Relaxed crystal structures

Rh2In5 (C2/m), relaxed in r2SCAN:
{"group": "C2/m", "cell": {"a": 9.608, "b": 4.102, "c": 7.928, "beta": 114.33}, "sites": [["Rh", "4i", 0.3479, 0, 0.7886], ["In", "2a", 0, 0, 0], ["In", "4i", 0.1235, 0, 0.4349], ["In", "4i", 0.3511, 0, 0.182]]}

NbRh4In3 (I4/mmm), relaxed in r2SCAN:
{"group": "I4/mmm", "cell": {"a": 4.291, "c": 14.184}, "sites": [["Nb", "2a", 0, 0, 0], ["Rh", "8g", 0, 0.5, 0.1196], ["In", "2b", 0, 0, 0.5], ["In", "4e", 0, 0, 0.2512]]}

NbRh4In3 (Im-3m), relaxed in r2SCAN:
{"group": "Im-3m", "cell": {"a": 6.393}, "sites": [["Nb", "2a", 0, 0, 0], ["In", "6b", 0, 0.5, 0.5], ["Rh", "8c", 0.25, 0.25, 0.25]]}
